Relaxed surfaces of BaPdPtIn2 (P4/nmm)

Miller indices refer to the conventional cell with roughly a = 4.8 Å, c = 10.7 Å. A slab's termination, or an adsorbate's site, needn't be the most stable one. Unless it was free, the lattice is the bulk crystal's, which may come from another functional.

A (112) slab with H added as an adsorbate (6 Ba, 1 H, 12 In, 6 Pd and 6 Pt atoms), relaxed in RPBE with the first 18 atoms held:
31
Lattice="6.9427 0 0 0 12.8815 0 0 0 23.1997" pbc="T T F"
In 0 10.858 6.725
Pt 0 4.704 7.339
Pd 2.014 9.087 7.315
Pd 4.929 9.087 7.315
In 1.653 2.529 7.482
In 5.29 2.529 7.482
Ba 3.471 5.912 7.538
Ba 3.471 12.182 7.467
Pt 0 0.353 8.149
In 0 7.344 8.097
Pt 3.471 2.926 9.632
In 3.471 9.276 9.574
In 1.736 0.828 10.35
In 5.207 0.828 10.35
Pd 1.736 7.269 10.35
Pd 5.207 7.269 10.35
Ba 0 10.39 10.287
Ba 0 4.147 10.413
In 3.471 5.274 11.051
Pt 3.471 11.609 11.054
Pt 0 1.348 12.547
In 0 7.217 12.593
Ba 3.471 2.4 13.228
Ba 3.471 8.657 13.172
In 1.657 12.044 13.2
In 5.285 12.044 13.2
Pt -0.001 9.871 13.335
Pd 2.046 5.512 13.381
Pd 4.896 5.512 13.382
In 0 3.741 13.931
H 3.471 5.14 14.402

A (112) slab with H added as an adsorbate (6 Ba, 1 H, 12 In, 6 Pd and 6 Pt atoms), relaxed in RPBE with the first 18 atoms held:
31
Lattice="6.9427 0 0 0 12.8815 0 0 0 23.1997" pbc="T T F"
In 0 10.858 6.725
Pt 0 4.704 7.339
Pd 2.014 9.087 7.315
Pd 4.929 9.087 7.315
In 1.653 2.529 7.482
In 5.29 2.529 7.482
Ba 3.471 5.912 7.538
Ba 3.471 12.182 7.467
Pt 0 0.353 8.149
In 0 7.344 8.097
Pt 3.471 2.926 9.632
In 3.471 9.276 9.574
In 1.736 0.828 10.35
In 5.207 0.828 10.35
Pd 1.736 7.269 10.35
Pd 5.207 7.269 10.35
Ba 0 10.39 10.287
Ba 0 4.147 10.413
In 3.461 5.267 11.051
Pt 3.472 11.609 11.053
Pt 0.011 1.267 12.536
In 0.037 7.275 12.567
Ba 3.496 2.386 13.249
Pd 5.068 5.466 13.215
Ba 3.488 8.583 13.155
In 1.697 12.033 13.23
In 5.269 12.003 13.21
Pd 1.964 5.422 13.321
Pt 0.022 9.887 13.352
In 6.899 3.603 14.025
H 1.986 4.309 14.611

A (112) slab with CO added as an adsorbate (6 Ba, 1 C, 12 In, 1 O, 6 Pd and 6 Pt atoms), relaxed in RPBE with the first 18 atoms held:
32
Lattice="6.9427 0 0 0 12.8815 0 0 0 23.1997" pbc="T T F"
In 0 10.858 6.725
Pt 0 4.704 7.339
Pd 2.014 9.087 7.315
Pd 4.929 9.087 7.315
In 1.653 2.529 7.482
In 5.29 2.529 7.482
Ba 3.471 5.912 7.538
Ba 3.471 12.182 7.467
Pt 0 0.353 8.149
In 0 7.344 8.097
Pt 3.471 2.926 9.632
In 3.471 9.276 9.574
In 1.736 0.828 10.35
In 5.207 0.828 10.35
Pd 1.736 7.269 10.35
Pd 5.207 7.269 10.35
Ba 0 10.39 10.287
Ba 0 4.147 10.413
In 3.471 5.279 11.069
Pt 3.471 11.61 11.065
Pt 0 1.347 12.537
In 0 7.197 12.613
Ba 3.471 2.38 13.238
Ba 3.472 8.742 13.159
In 1.644 12.051 13.205
In 5.298 12.051 13.204
Pt 6.942 9.864 13.336
Pd 2.077 5.536 13.489
Pd 4.864 5.537 13.487
In 6.942 3.753 13.893
C 3.473 5.567 14.997
O 3.472 5.635 16.179

A (112) slab with CO added as an adsorbate (6 Ba, 1 C, 12 In, 1 O, 6 Pd and 6 Pt atoms), relaxed in RPBE with the first 18 atoms held:
32
Lattice="6.9427 0 0 0 12.8815 0 0 0 23.1997" pbc="T T F"
In 0 10.858 6.725
Pt 0 4.704 7.339
Pd 2.014 9.087 7.315
Pd 4.929 9.087 7.315
In 1.653 2.529 7.482
In 5.29 2.529 7.482
Ba 3.471 5.912 7.538
Ba 3.471 12.182 7.467
Pt 0 0.353 8.149
In 0 7.344 8.097
Pt 3.471 2.926 9.632
In 3.471 9.276 9.574
In 1.736 0.828 10.35
In 5.207 0.828 10.35
Pd 1.736 7.269 10.35
Pd 5.207 7.269 10.35
Ba 0 10.39 10.287
Ba 0 4.147 10.413
In 3.472 5.259 11.123
Pt 3.472 11.595 11.066
Pt 0 1.151 12.532
In 0 7.581 12.521
Pd 1.563 5.425 13.055
Pd 5.381 5.424 13.055
Ba 3.473 2.362 13.209
In 1.676 11.886 13.197
In 5.27 11.883 13.197
Ba 3.472 8.467 13.298
In 0.001 3.412 14.026
Pt 0.003 9.873 14.018
C 0.004 9.436 15.861
O 0 9.183 17.001

A (112) slab (6 Ba, 12 In, 6 Pd and 6 Pt atoms), relaxed in RPBE with the first 18 atoms held:
30
Lattice="6.9427 0 0 0 12.8815 0 0 0 23.1997" pbc="T T F"
In 0 10.858 6.725
Pt 0 4.704 7.339
Pd 2.014 9.087 7.315
Pd 4.929 9.087 7.315
In 1.653 2.529 7.482
In 5.29 2.529 7.482
Ba 3.471 5.912 7.538
Ba 3.471 12.182 7.467
Pt 0 0.353 8.149
In 0 7.344 8.097
Pt 3.471 2.926 9.632
In 3.471 9.276 9.574
In 1.736 0.828 10.35
In 5.207 0.828 10.35
Pd 1.736 7.269 10.35
Pd 5.207 7.269 10.35
Ba 0 10.39 10.287
Ba 0 4.147 10.413
In 3.471 5.264 11.046
Pt 3.471 11.606 11.062
Pt 0 1.337 12.551
In 0 7.235 12.622
Ba 3.471 2.388 13.228
Ba 3.472 8.657 13.165
In 1.66 12.043 13.215
In 5.282 12.043 13.216
Pd 2.025 5.487 13.325
Pd 4.918 5.488 13.325
Pt 0 9.878 13.353
In 0 3.731 13.958

A (103) slab (6 Ba, 12 In, 6 Pd and 6 Pt atoms), relaxed in RPBE with the first 10 atoms held:
30
Lattice="4.9092 0 0 0 18.2931 0 0 0 23.0797" pbc="T T F"
Pd 1.227 7.424 10.812
In 3.682 16.57 10.812
In 1.227 4.693 11.243
Pt 3.682 13.776 11.157
Ba 1.227 10.939 11.445
Ba 3.682 1.932 11.634
In 3.682 8.179 11.837
Pt 1.227 17.389 11.923
Pd 3.682 5.448 12.268
In 1.227 14.594 12.268
In 3.682 2.07 7.925
In 1.227 8.553 8.282
Pd 1.227 11.244 8.302
Pt 3.682 17.613 8.348
Ba 1.227 14.908 8.558
Ba 3.682 5.706 8.802
In 3.682 12.131 8.938
Pt 1.227 2.965 9.101
In 1.227 0.187 9.265
Pd 3.682 9.351 9.302
Pd 1.227 3.52 13.778
In 3.682 12.685 13.815
Pt 3.682 9.907 13.979
In 1.227 0.74 14.141
Ba 1.227 7.165 14.277
Ba 3.682 16.257 14.522
Pt 1.227 13.552 14.732
Pd 3.682 1.628 14.778
In 3.682 4.318 14.797
In 1.227 10.802 15.155

A (103) slab (6 Ba, 12 In, 6 Pd and 6 Pt atoms), relaxed in RPBE with the first 15 atoms held:
30
Lattice="4.9092 0 0 0 18.2931 0 0 0 23.0797" pbc="T T F"
In 3.682 2.07 6.675
In 1.227 8.553 7.032
Pd 1.227 11.244 7.052
Pt 3.682 17.613 7.098
Ba 1.227 14.908 7.308
Ba 3.682 5.706 7.552
In 3.682 12.131 7.688
Pt 1.227 2.965 7.851
In 1.227 0.187 8.015
Pd 3.682 9.351 8.052
Pd 1.227 7.424 9.562
In 3.682 16.57 9.562
Pt 3.682 13.776 9.907
In 1.227 4.693 9.993
Ba 1.227 10.939 10.195
Ba 3.682 1.902 10.369
In 3.682 8.221 10.528
Pt 1.227 17.356 10.676
In 1.227 14.585 10.919
Pd 3.682 5.523 10.977
Pd 1.227 3.487 12.517
In 3.682 12.679 12.542
Pt 3.682 9.907 12.711
In 1.227 0.719 12.889
Ba 1.227 7.186 12.993
Ba 3.682 16.233 13.238
Pt 1.227 13.562 13.411
Pd 3.682 1.638 13.514
In 3.682 4.332 13.481
In 1.227 10.815 13.892

A (103) slab with H added as an adsorbate (12 Ba, 1 H, 24 In, 12 Pd and 12 Pt atoms), relaxed in RPBE with the first 30 atoms held:
61
Lattice="9.8185 0 0 0 18.2931 0 0 0 23.0797" pbc="T T F"
In 3.682 2.07 6.675
In 8.591 2.07 6.675
In 1.227 8.553 7.032
In 6.137 8.553 7.032
Pd 1.227 11.244 7.052
Pd 6.137 11.244 7.052
Pt 3.682 17.613 7.098
Pt 8.591 17.613 7.098
Ba 1.227 14.908 7.308
Ba 6.137 14.908 7.308
Ba 3.682 5.706 7.552
Ba 8.591 5.706 7.552
In 3.682 12.131 7.688
In 8.591 12.131 7.688
Pt 1.227 2.965 7.851
Pt 6.137 2.965 7.851
In 1.227 0.187 8.015
In 6.137 0.187 8.015
Pd 3.682 9.351 8.052
Pd 8.591 9.351 8.052
Pd 1.227 7.424 9.562
Pd 6.137 7.424 9.562
In 3.682 16.57 9.562
In 8.591 16.57 9.562
Pt 3.682 13.776 9.907
Pt 8.591 13.776 9.907
In 1.227 4.693 9.993
In 6.137 4.693 9.993
Ba 1.227 10.939 10.195
Ba 6.137 10.939 10.195
Ba 3.685 1.908 10.365
Ba 8.588 1.908 10.365
In 3.682 8.22 10.527
In 8.591 8.22 10.527
Pt 1.227 17.337 10.664
Pt 6.137 17.38 10.667
In 1.227 14.548 10.921
In 6.137 14.608 10.914
Pd 3.682 5.515 10.991
Pd 8.591 5.515 10.992
Pd 1.228 3.511 12.522
Pd 6.137 3.503 12.526
In 3.63 12.668 12.548
In 8.643 12.668 12.548
Pt 3.694 9.882 12.716
Pt 8.579 9.882 12.715
In 1.228 0.741 12.849
In 6.137 0.726 12.886
Ba 1.227 7.223 13.017
Ba 6.137 7.174 12.996
Pt 6.137 13.486 13.342
Ba 3.634 16.236 13.288
Ba 8.64 16.236 13.288
Pd 3.681 1.644 13.497
Pd 8.593 1.643 13.497
In 3.678 4.335 13.497
In 8.596 4.335 13.497
Pt 1.227 13.7 13.515
In 1.227 10.891 13.819
In 6.137 10.773 13.881
H 1.228 15.049 14.503

A (103) slab with H added as an adsorbate (12 Ba, 1 H, 24 In, 12 Pd and 12 Pt atoms), relaxed in RPBE with the first 30 atoms held:
61
Lattice="9.8185 0 0 0 18.2931 0 0 0 23.0797" pbc="T T F"
In 3.682 2.07 6.675
In 8.591 2.07 6.675
In 1.227 8.553 7.032
In 6.137 8.553 7.032
Pd 1.227 11.244 7.052
Pd 6.137 11.244 7.052
Pt 3.682 17.613 7.098
Pt 8.591 17.613 7.098
Ba 1.227 14.908 7.308
Ba 6.137 14.908 7.308
Ba 3.682 5.706 7.552
Ba 8.591 5.706 7.552
In 3.682 12.131 7.688
In 8.591 12.131 7.688
Pt 1.227 2.965 7.851
Pt 6.137 2.965 7.851
In 1.227 0.187 8.015
In 6.137 0.187 8.015
Pd 3.682 9.351 8.052
Pd 8.591 9.351 8.052
Pd 1.227 7.424 9.562
Pd 6.137 7.424 9.562
In 3.682 16.57 9.562
In 8.591 16.57 9.562
Pt 3.682 13.776 9.907
Pt 8.591 13.776 9.907
In 1.227 4.693 9.993
In 6.137 4.693 9.993
Ba 1.227 10.939 10.195
Ba 6.137 10.939 10.195
Ba 3.688 1.905 10.326
Ba 8.599 1.888 10.374
In 3.7 8.214 10.528
In 8.607 8.192 10.532
Pt 1.222 17.367 10.676
Pt 6.129 17.389 10.691
In 1.229 14.591 10.922
In 6.136 14.608 10.912
Pd 3.653 5.511 11.011
Pd 8.578 5.478 11.057
Pd 1.703 3.477 12.479
Pd 6.604 3.57 12.488
In 3.677 12.687 12.539
In 8.587 12.692 12.543
Pt 3.691 9.918 12.696
Pt 8.603 9.917 12.689
In 6.119 0.832 12.846
In 1.188 0.767 12.856
Ba 1.345 7.2 12.991
Ba 6.248 7.194 13.004
Ba 8.581 16.265 13.247
Ba 3.701 16.248 13.26
In 4.133 4.213 13.443
Pt 1.221 13.569 13.414
Pt 6.132 13.576 13.399
In 9.067 4.249 13.502
Pd 8.577 1.589 13.623
Pd 3.63 1.528 13.699
In 1.234 10.821 13.885
In 6.142 10.827 13.881
H 4.553 0.294 14.425
